Relaxed structures: P-421c Pd4Se(110) on P4/mmm TiAl(101)

3 cells of Pd4Se(110) on 9 of TiAl(101), with [001] along [1-1-1]; the film is strained by +1.9% and −3.4% in the plane and +1.0% along its normal. The learned potential PET-MAD placed the film on the substrate, for up to three pairs of terminations. DFT then relaxed up to 6 Å on each side of the interface, with the rest of the substrate held and the rest of the film rigid, and the same atoms of each slab alone.

The interface (45 Al, 96 Pd, 24 Se and 45 Ti atoms), relaxed in r2SCAN+rVV10:
210
Lattice="2.8062 4.9365 0 -19.6434 9.873 0 0 0 38.4" pbc="T T F"
Al -1.405 1.052 6.851
Al -9.824 5.988 6.851
Al -7.017 5.988 6.851
Al -4.211 5.988 6.851
Al -1.405 5.988 6.851
Al -18.242 10.925 6.851
Al -15.436 10.925 6.851
Al -12.63 10.925 6.851
Al -9.823 10.925 6.851
Ti -5.614 3.506 6.972
Ti -2.808 3.506 6.972
Ti -0.002 3.506 6.972
Ti -14.032 8.443 6.972
Ti -11.226 8.443 6.972
Ti -8.42 8.443 6.972
Ti -5.614 8.443 6.972
Ti -16.839 13.379 6.972
Ti -14.032 13.379 6.972
Al -4.208 2.625 9.229
Al -1.402 2.625 9.229
Al 1.404 2.625 9.229
Al -12.627 7.562 9.229
Al -9.821 7.562 9.229
Al -7.015 7.562 9.229
Al -4.208 7.562 9.229
Al -15.433 12.498 9.229
Al -12.627 12.498 9.229
Ti -0.001 0.156 9.252
Ti -8.42 5.093 9.252
Ti -5.614 5.093 9.252
Ti -2.807 5.093 9.252
Ti -0.001 5.093 9.252
Ti -16.838 10.029 9.252
Ti -14.032 10.029 9.252
Ti -11.226 10.029 9.252
Ti -8.42 10.029 9.252
Ti -2.806 1.746 11.541
Ti 0 1.746 11.541
Al -7.016 4.214 11.541
Al -4.209 4.214 11.541
Al -1.403 4.214 11.541
Al 1.403 4.214 11.541
Ti -11.225 6.683 11.541
Ti -8.419 6.683 11.541
Ti -5.612 6.683 11.541
Ti -2.806 6.683 11.541
Al -15.434 9.151 11.541
Al -12.628 9.151 11.541
Al -9.822 9.151 11.541
Al -7.016 9.151 11.541
Ti -16.837 11.619 11.541
Ti -14.031 11.619 11.541
Ti -11.225 11.619 11.541
Al -15.434 14.087 11.541
Al -1.398 0.858 13.843
Ti -2.806 3.306 13.844
Ti 0.002 3.315 13.828
Al -1.412 5.791 13.84
Ti -5.626 8.23 13.843
Ti -14.018 8.269 13.847
Ti -16.832 13.197 13.842
Ti -14.02 13.198 13.845
Ti -5.624 3.305 13.858
Al -9.834 5.787 13.854
Al -7.026 5.774 13.855
Al -4.226 5.779 13.863
Ti -8.433 8.244 13.852
Ti -11.224 8.254 13.879
Al -18.235 10.732 13.852
Al -15.428 10.741 13.853
Al -12.607 10.739 13.861
Al -9.827 10.736 13.868
Ti -0.004 0.003 16.112
Ti -8.448 4.899 16.087
Ti -2.804 4.943 16.098
Ti -0.005 4.94 16.066
Ti -16.821 9.894 16.117
Ti -14.006 9.912 16.093
Ti -8.431 9.88 16.117
Al -4.214 2.478 16.164
Al -1.403 2.489 16.163
Ti -5.642 4.915 16.156
Al -12.625 7.429 16.227
Al -9.829 7.416 16.221
Al -7.036 7.356 16.159
Al -4.247 7.378 16.19
Ti -11.208 9.889 16.18
Al -18.233 12.344 16.153
Al -15.446 12.377 16.169
Al -12.583 12.378 16.167
Pd -2.825 1.625 18.126
Pd 0.002 1.631 18.113
Pd -8.461 6.434 18.119
Pd -2.805 6.577 18.117
Pd -7.081 8.894 18.123
Pd -14.02 11.606 18.065
Pd -7.101 4.001 18.201
Pd -4.239 4.092 18.235
Pd -1.448 4.112 18.173
Pd 1.394 4.063 18.193
Pd -11.245 6.5 18.18
Pd -5.65 6.454 18.246
Pd -15.394 9.116 18.163
Pd -16.816 11.536 18.203
Pd -11.235 11.563 18.214
Pd -15.402 14.02 18.22
Pd -9.835 9.002 18.288
Pd -12.628 9.066 18.253
Se -1.468 0.764 20.14
Pd -9.624 5.143 20.483
Pd -3.85 6.206 20.547
Pd -7.287 7.19 20.496
Pd -16.595 8.489 20.54
Pd -14.005 10.531 20.491
Pd -4.118 2.422 20.554
Se -2.382 4.113 20.559
Pd -5.848 4.555 20.558
Se -9.827 7.567 20.584
Pd -16.79 13.474 20.581
Se -16.402 10.95 20.666
Pd -18.794 11.216 20.733
Se -11.839 11.791 20.661
Pd -12.168 6.545 20.777
Pd -11.451 9.375 20.752
Se -5.121 8.272 20.917
Pd 0.171 4.08 21.503
Pd -1.489 1.954 22.256
Pd -14.161 8.553 22.311
Pd -8.739 8.954 22.274
Pd -7.703 5.283 22.431
Pd -15.257 12.129 22.442
Pd -2.1 5.552 22.468
Pd 2.472 4.429 23.282
Pd -4.769 4.96 23.32
Pd -4.076 7.72 23.282
Pd -11.317 8.251 23.32
Pd -10.623 11.011 23.282
Pd -17.865 11.542 23.32
Se -4.5 2.583 23.819
Se 0.178 3.407 23.845
Se -11.047 5.874 23.819
Se -6.369 6.698 23.845
Se -17.595 9.165 23.819
Se -12.917 9.989 23.845
Pd -0.088 5.783 24.341
Pd -6.636 9.074 24.341
Pd -13.184 12.365 24.341
Pd -2.204 3.607 24.378
Pd -8.752 6.898 24.378
Pd -15.3 10.189 24.378
Pd -0.313 1.44 25.316
Pd -6.861 4.731 25.316
Pd -3.062 6.073 25.342
Pd -13.409 8.022 25.316
Pd -9.609 9.364 25.342
Pd -16.157 12.655 25.342
Pd -4.465 3.607 26.071
Pd 1.091 3.908 26.1
Pd -11.012 6.898 26.071
Pd -5.457 7.199 26.1
Pd -17.56 10.189 26.071
Pd -12.005 10.49 26.1
Pd -0.823 6.083 27.046
Pd -7.371 9.374 27.046
Pd -13.919 12.665 27.046
Pd -1.496 3.318 27.073
Pd -8.043 6.609 27.073
Pd -14.591 9.9 27.073
Se -1.265 0.938 27.567
Se -7.813 4.229 27.567
Se -3.102 5.039 27.609
Se -14.361 7.52 27.567
Se -9.65 8.33 27.609
Se -16.197 11.621 27.609
Pd -3.379 7.456 28.049
Pd -9.926 10.747 28.049
Pd -16.474 14.038 28.049
Pd 1.074 1.979 28.061
Pd -5.474 5.269 28.061
Pd -12.022 8.56 28.061
Pd -3.598 3.109 29.102
Pd 0.26 4.424 29.114
Pd -10.145 6.4 29.102
Pd -6.287 7.715 29.114
Pd -16.693 9.691 29.102
Pd -12.835 11.006 29.114
Pd -1.061 2.002 29.781
Pd -7.609 5.293 29.781
Pd -2.207 5.687 29.807
Pd -14.156 8.585 29.781
Pd -8.755 8.978 29.807
Pd -15.303 12.269 29.807
Pd 2.462 4.417 30.801
Pd -4.819 4.965 30.753
Pd -4.086 7.708 30.801
Pd -11.367 8.256 30.753
Pd -10.634 10.999 30.801
Pd -17.915 11.547 30.753
Se -4.543 2.627 31.457
Se 0.18 3.409 31.477
Se -11.091 5.918 31.457
Se -6.368 6.7 31.477
Se -17.639 9.209 31.457
Se -12.916 9.991 31.477
Pd -2.28 3.678 31.626
Pd -0.024 5.827 31.555
Pd -8.828 6.969 31.626
Pd -6.572 9.118 31.555
Pd -15.376 10.26 31.626
Pd -13.12 12.409 31.555

The strained slab of P-421c Pd4Se(110) alone (96 Pd and 24 Se atoms), relaxed in r2SCAN+rVV10:
120
Lattice="2.8062 4.9365 0 -19.6434 9.873 0 0 0 26.88" pbc="T T F"
Pd -3.109 6.518 6.635
Pd -9.657 9.809 6.635
Pd -16.205 13.1 6.635
Pd 0.019 1.378 6.685
Pd -6.528 4.669 6.685
Pd -13.076 7.96 6.685
Pd -4.205 3.606 7.276
Pd 0.983 3.964 7.313
Pd -10.752 6.897 7.276
Pd -5.565 7.255 7.313
Pd -17.3 10.188 7.276
Pd -12.113 10.546 7.313
Pd -0.786 6.088 8.143
Pd -7.334 9.379 8.143
Pd -13.882 12.67 8.143
Pd -1.482 3.303 8.183
Pd -8.03 6.594 8.183
Pd -14.577 9.885 8.183
Se -3.021 5.145 8.638
Se -9.569 8.436 8.638
Se -16.116 11.727 8.638
Se -1.221 0.947 8.656
Se -7.769 4.238 8.656
Se -14.317 7.529 8.656
Pd -5.386 5.324 9.3
Pd -3.289 7.523 9.266
Pd -11.934 8.615 9.3
Pd -9.836 10.814 9.265
Pd -18.482 11.906 9.3
Pd -16.384 14.105 9.266
Pd -3.513 3.123 10.194
Pd 0.224 4.459 10.217
Pd -10.061 6.414 10.194
Pd -6.324 7.75 10.217
Pd -16.608 9.705 10.194
Pd -12.871 11.041 10.217
Pd -1.139 1.95 10.934
Pd -7.687 5.241 10.934
Pd -14.235 8.532 10.934
Pd -2.171 5.554 10.971
Pd -8.719 8.845 10.971
Pd -15.266 12.136 10.971
Pd 2.503 4.43 11.894
Pd -4.738 4.961 11.932
Pd -4.045 7.721 11.894
Pd -11.286 8.252 11.932
Pd -10.592 11.012 11.894
Pd -17.834 11.543 11.932
Se -4.468 2.584 12.431
Se -11.016 5.875 12.431
Se -17.564 9.166 12.431
Se 0.209 3.409 12.458
Se -6.338 6.7 12.458
Se -12.886 9.991 12.458
Pd -2.173 3.609 12.991
Pd -0.057 5.784 12.954
Pd -8.721 6.9 12.991
Pd -6.605 9.075 12.954
Pd -15.269 10.191 12.991
Pd -13.153 12.366 12.954
Pd -0.282 1.442 13.929
Pd -6.83 4.733 13.929
Pd -13.377 8.024 13.929
Pd -3.03 6.074 13.955
Pd -9.578 9.365 13.955
Pd -16.126 12.656 13.955
Pd -4.433 3.609 14.684
Pd 1.122 3.909 14.713
Pd -10.981 6.9 14.684
Pd -5.426 7.2 14.713
Pd -17.529 10.191 14.684
Pd -11.974 10.491 14.713
Pd -1.465 3.319 15.686
Pd -0.792 6.084 15.659
Pd -8.012 6.61 15.686
Pd -7.34 9.375 15.659
Pd -14.56 9.901 15.686
Pd -13.888 12.666 15.659
Se -1.234 0.94 16.18
Se -7.782 4.231 16.18
Se -3.071 5.041 16.221
Se -14.33 7.522 16.18
Se -9.619 8.332 16.221
Se -16.166 11.623 16.221
Pd 1.105 1.98 16.673
Pd -5.443 5.271 16.673
Pd -3.347 7.458 16.662
Pd -11.99 8.562 16.673
Pd -9.895 10.749 16.662
Pd -16.443 14.039 16.662
Pd -3.567 3.111 17.715
Pd 0.291 4.425 17.727
Pd -10.114 6.402 17.715
Pd -6.256 7.716 17.727
Pd -16.662 9.693 17.715
Pd -12.804 11.007 17.727
Pd -1.03 2.004 18.394
Pd -7.578 5.295 18.394
Pd -2.176 5.689 18.42
Pd -14.125 8.586 18.394
Pd -8.724 8.98 18.42
Pd -15.272 12.271 18.42
Pd 2.493 4.418 19.414
Pd -4.788 4.966 19.366
Pd -4.055 7.709 19.414
Pd -11.336 8.257 19.366
Pd -10.603 11 19.414
Pd -17.884 11.548 19.366
Se -4.512 2.628 20.07
Se 0.211 3.411 20.09
Se -11.06 5.919 20.07
Se -6.337 6.702 20.09
Se -17.608 9.21 20.07
Se -12.885 9.993 20.09
Pd -2.249 3.68 20.239
Pd 0.007 5.828 20.168
Pd -8.797 6.971 20.239
Pd -6.541 9.119 20.168
Pd -15.345 10.262 20.239
Pd -13.089 12.41 20.168

The interface (45 Al, 96 Pd, 24 Se and 45 Ti atoms), relaxed in r2SCAN+rVV10:
210
Lattice="2.8062 4.9365 0 -19.6434 9.873 0 0 0 38.4" pbc="T T F"
Al -1.405 1.052 6.775
Al -9.824 5.988 6.775
Al -7.017 5.988 6.775
Al -4.211 5.988 6.775
Al -1.405 5.988 6.775
Al -18.242 10.925 6.775
Al -15.436 10.925 6.775
Al -12.63 10.925 6.775
Al -9.823 10.925 6.775
Ti -5.614 3.506 6.897
Ti -2.808 3.506 6.897
Ti -0.002 3.506 6.897
Ti -14.032 8.443 6.897
Ti -11.226 8.443 6.897
Ti -8.42 8.443 6.897
Ti -5.614 8.443 6.897
Ti -16.839 13.379 6.897
Ti -14.032 13.379 6.897
Ti -0.001 0.156 9.177
Al -4.208 2.625 9.153
Al -1.402 2.625 9.153
Al 1.404 2.625 9.153
Ti -8.42 5.093 9.177
Ti -5.614 5.093 9.177
Ti -2.807 5.093 9.177
Ti -0.001 5.093 9.177
Al -12.627 7.562 9.153
Al -9.821 7.562 9.153
Al -7.015 7.562 9.153
Al -4.208 7.562 9.153
Ti -16.838 10.029 9.177
Ti -14.032 10.029 9.177
Ti -11.226 10.029 9.177
Ti -8.42 10.029 9.177
Al -15.433 12.498 9.153
Al -12.627 12.498 9.153
Ti -2.806 1.746 11.466
Ti 0 1.746 11.466
Al -7.016 4.214 11.466
Al -4.209 4.214 11.466
Al -1.403 4.214 11.466
Al 1.403 4.214 11.466
Ti -11.225 6.683 11.466
Ti -8.419 6.683 11.466
Ti -5.612 6.683 11.466
Ti -2.806 6.683 11.466
Al -15.434 9.151 11.466
Al -12.628 9.151 11.466
Al -9.822 9.151 11.466
Al -7.016 9.151 11.466
Ti -16.837 11.619 11.466
Ti -14.031 11.619 11.466
Ti -11.225 11.619 11.466
Al -15.434 14.087 11.466
Ti -2.821 3.297 13.721
Ti -0.04 3.294 13.701
Ti -14.006 8.312 13.74
Ti -5.613 8.265 13.741
Ti -16.857 13.165 13.73
Al -1.413 0.793 13.8
Ti -5.598 3.344 13.795
Al -9.833 5.834 13.786
Al -7.003 5.814 13.785
Al -4.221 5.809 13.754
Al -1.398 5.785 13.767
Ti -11.216 8.314 13.813
Ti -8.407 8.294 13.784
Al -18.255 10.666 13.806
Al -15.427 10.726 13.836
Al -9.835 10.772 13.83
Ti -14.021 13.224 13.753
Al -12.611 10.766 13.857
Ti -2.837 4.892 15.927
Al -18.302 12.225 15.88
Al -15.367 12.329 15.943
Al -1.54 2.338 15.993
Ti -0.08 4.721 16.028
Ti -8.416 4.962 15.977
Al -12.563 7.434 16.019
Al -4.247 7.441 16
Al -12.592 12.419 15.977
Al -4.212 2.416 16.139
Al -7.017 7.435 16.083
Al -9.819 7.471 16.085
Ti -8.4 9.929 16.125
Ti -5.563 4.978 16.18
Ti -16.912 14.667 16.213
Ti -16.825 9.92 16.27
Ti -13.989 9.94 16.265
Ti -11.223 10.016 16.334
Pd -0.02 1.921 17.832
Pd -16.858 12.472 17.82
Pd -3.051 6.474 17.88
Pd -7.01 4.094 17.99
Pd -8.479 6.492 18.035
Pd -13.958 7.781 17.953
Pd -13.999 12.471 18.016
Pd -2.191 3.878 18.105
Pd 0.094 6.118 18.07
Pd -9.731 8.939 18.131
Pd -6.899 8.904 18.185
Pd -15.476 10.152 18.639
Se -12.875 10.103 18.761
Se -11.035 5.929 19.339
Se 0.035 3.893 19.409
Pd -4.801 4.875 19.402
Se -17.699 9.417 19.445
Pd 2.334 4.712 19.529
Se -6.303 6.793 19.518
Se -4.295 2.528 19.558
Pd -10.671 10.872 19.844
Pd -11.682 8.238 19.905
Pd -18.09 11.796 20.091
Pd -4.012 7.596 20.195
Pd -7.863 5.284 20.628
Pd -15.386 12.243 20.649
Pd -14.375 8.624 20.704
Pd -1.338 2.22 20.761
Pd -2.274 5.424 20.769
Pd -8.779 8.892 20.761
Pd -12.985 11.115 21.351
Pd -10.209 6.507 21.567
Pd -6.403 7.89 21.626
Pd -16.709 9.826 21.61
Pd -3.727 3.219 21.723
Pd 0.23 4.603 21.652
Pd -5.555 5.368 22.377
Pd -16.57 14.131 22.405
Pd -12.162 8.729 22.542
Pd -9.989 10.859 22.518
Pd 0.951 2.102 22.647
Pd -3.427 7.555 22.747
Se -14.453 7.645 22.961
Se -9.748 8.481 23.05
Se -16.236 11.8 23.039
Se -1.265 1.102 23.095
Se -7.833 4.423 23.057
Se -3.177 5.198 23.098
Pd -1.564 3.461 23.567
Pd -0.874 6.222 23.604
Pd -8.112 6.752 23.567
Pd -7.422 9.513 23.604
Pd -14.66 10.043 23.567
Pd -13.97 12.804 23.604
Pd 1.017 4.055 24.542
Pd -5.53 7.346 24.542
Pd -12.078 10.637 24.542
Pd -4.537 3.751 24.568
Pd -11.085 7.042 24.568
Pd -17.633 10.333 24.568
Pd -0.385 1.586 25.326
Pd -6.933 4.877 25.326
Pd -3.134 6.222 25.297
Pd -13.481 8.168 25.326
Pd -9.682 9.513 25.297
Pd -16.23 12.804 25.297
Pd -2.278 3.753 26.26
Pd -0.165 5.929 26.298
Pd -8.825 7.044 26.26
Pd -6.713 9.22 26.298
Pd -15.373 10.335 26.26
Pd -13.26 12.511 26.298
Se -4.571 2.731 26.824
Se 0.105 3.552 26.797
Se -11.119 6.022 26.824
Se -6.443 6.843 26.797
Se -17.667 9.313 26.824
Se -12.991 10.134 26.797
Pd -4.814 5.113 27.159
Pd -11.362 8.404 27.159
Pd -17.909 11.695 27.159
Pd 2.383 4.602 27.27
Pd -4.165 7.893 27.27
Pd -10.713 11.184 27.27
Pd -2.282 5.889 28.457
Pd -8.83 9.18 28.457
Pd -15.378 12.471 28.457
Pd -1.007 2.16 28.559
Pd -7.555 5.451 28.559
Pd -14.103 8.742 28.559
Pd -3.472 3.431 28.871
Pd 0.223 4.809 28.914
Pd -10.02 6.722 28.871
Pd -6.325 8.1 28.914
Pd -16.567 10.013 28.871
Pd -12.872 11.391 28.914
Pd -4.899 5.875 29.709
Pd -11.447 9.166 29.709
Pd -17.994 12.457 29.709
Pd -6.072 3.283 29.804
Pd -12.62 6.574 29.804
Pd -19.167 9.865 29.804
Pd -1.614 4.074 30.809
Pd -8.162 7.366 30.809
Pd -14.71 10.656 30.809
Pd -3.213 1.69 30.903
Pd -9.761 4.981 30.903
Pd -16.309 8.272 30.903
Se -0.635 1.829 31.07
Se -7.183 5.12 31.07
Se -13.73 8.411 31.07
Se -2.872 6.18 31.179
Se -9.42 9.471 31.179
Se -15.968 12.762 31.179
Pd 1.145 4.487 31.535
Pd -5.402 7.778 31.535
Pd -11.95 11.069 31.535
Pd -4.259 4.12 31.649
Pd -10.807 7.411 31.649
Pd -17.354 10.702 31.649

The strained slab of P-421c Pd4Se(110) alone (96 Pd and 24 Se atoms), relaxed in r2SCAN+rVV10:
120
Lattice="2.8062 4.9365 0 -19.6434 9.873 0 0 0 26.88" pbc="T T F"
Pd -9.663 9.96 6.652
Pd -2.797 6.682 6.887
Se -11.104 7.059 6.882
Pd -13.306 8.446 6.885
Pd -15.836 13.1 6.936
Pd -0.297 2.128 6.954
Pd -7.132 5.306 6.951
Se -12.295 10.75 7.211
Se -4.236 3.76 7.308
Se -6.276 7.583 7.321
Se -17.244 10.183 7.329
Se 0.803 4.334 7.367
Pd -8.747 7.521 7.535
Pd -14.812 10.648 7.534
Pd -1.837 4.225 7.621
Pd -2.999 1.613 7.723
Pd -9.83 5 7.665
Pd -16.009 8.057 7.709
Pd -4.79 5.87 8.483
Pd -11.191 8.943 8.621
Pd -17.793 12.256 8.605
Pd -19.541 9.983 8.659
Pd -6.341 3.499 8.767
Pd -12.767 6.621 8.783
Pd -7.823 5.714 9.508
Pd -14.221 8.893 9.517
Pd -1.189 2.344 9.555
Pd -2.157 5.961 9.583
Pd -8.655 9.143 9.63
Pd -15.163 12.366 9.579
Pd -6.144 7.97 9.805
Pd -12.629 11.156 9.828
Pd -3.703 3.466 9.911
Pd 0.331 4.614 9.895
Pd -16.801 9.93 9.897
Pd -10.294 6.667 10.081
Pd -5.583 5.458 11.107
Pd 0.976 2.133 11.17
Pd -12.118 8.724 11.179
Pd -16.496 14.149 11.239
Pd -3.426 7.601 11.311
Pd -9.981 10.872 11.342
Se -1.328 1.08 11.626
Se -7.885 4.402 11.603
Se -3.198 5.176 11.625
Se -14.451 7.672 11.611
Se -16.289 11.74 11.62
Se -9.74 8.459 11.652
Pd -1.565 3.475 12.146
Pd -8.113 6.766 12.146
Pd -14.661 10.057 12.146
Pd -0.875 6.236 12.183
Pd -7.423 9.527 12.183
Pd -13.971 12.818 12.183
Pd -4.538 3.765 13.147
Pd 1.016 4.069 13.121
Pd -11.086 7.056 13.147
Pd -5.532 7.36 13.121
Pd -17.634 10.347 13.147
Pd -12.079 10.651 13.121
Pd -0.386 1.6 13.904
Pd -6.934 4.891 13.904
Pd -3.135 6.236 13.876
Pd -13.482 8.182 13.904
Pd -9.683 9.527 13.876
Pd -16.231 12.818 13.876
Pd -2.279 3.767 14.839
Pd -8.827 7.058 14.839
Pd -15.375 10.348 14.839
Pd -0.166 5.943 14.877
Pd -6.714 9.234 14.877
Pd -13.262 12.525 14.877
Se -4.573 2.745 15.402
Se 0.103 3.566 15.376
Se -11.12 6.036 15.402
Se -6.444 6.857 15.376
Se -17.668 9.327 15.402
Se -12.992 10.148 15.376
Pd -4.815 5.127 15.738
Pd -11.363 8.418 15.738
Pd -17.911 11.709 15.738
Pd 2.382 4.616 15.849
Pd -4.166 7.907 15.849
Pd -10.714 11.198 15.849
Pd -2.283 5.903 17.036
Pd -8.831 9.194 17.036
Pd -15.379 12.485 17.036
Pd -1.008 2.174 17.138
Pd -7.556 5.465 17.138
Pd -14.104 8.756 17.138
Pd -3.473 3.445 17.45
Pd -10.021 6.736 17.45
Pd -16.569 10.027 17.45
Pd 0.222 4.823 17.493
Pd -6.326 8.114 17.493
Pd -12.873 11.405 17.493
Pd -4.9 5.889 18.288
Pd -11.448 9.18 18.288
Pd -17.996 12.471 18.288
Pd -6.073 3.297 18.382
Pd -12.621 6.588 18.382
Pd -19.169 9.879 18.382
Pd -1.615 4.088 19.388
Pd -8.163 7.379 19.388
Pd -14.711 10.67 19.388
Pd -3.215 1.704 19.482
Pd -9.762 4.995 19.482
Pd -16.31 8.286 19.482
Se -0.636 1.843 19.649
Se -7.184 5.134 19.649
Se -13.732 8.425 19.649
Se -2.874 6.194 19.758
Se -9.421 9.485 19.758
Se -15.969 12.776 19.758
Pd 1.144 4.501 20.114
Pd -5.404 7.792 20.114
Pd -11.951 11.083 20.114
Pd -4.26 4.134 20.228
Pd -10.808 7.425 20.228
Pd -17.355 10.716 20.228
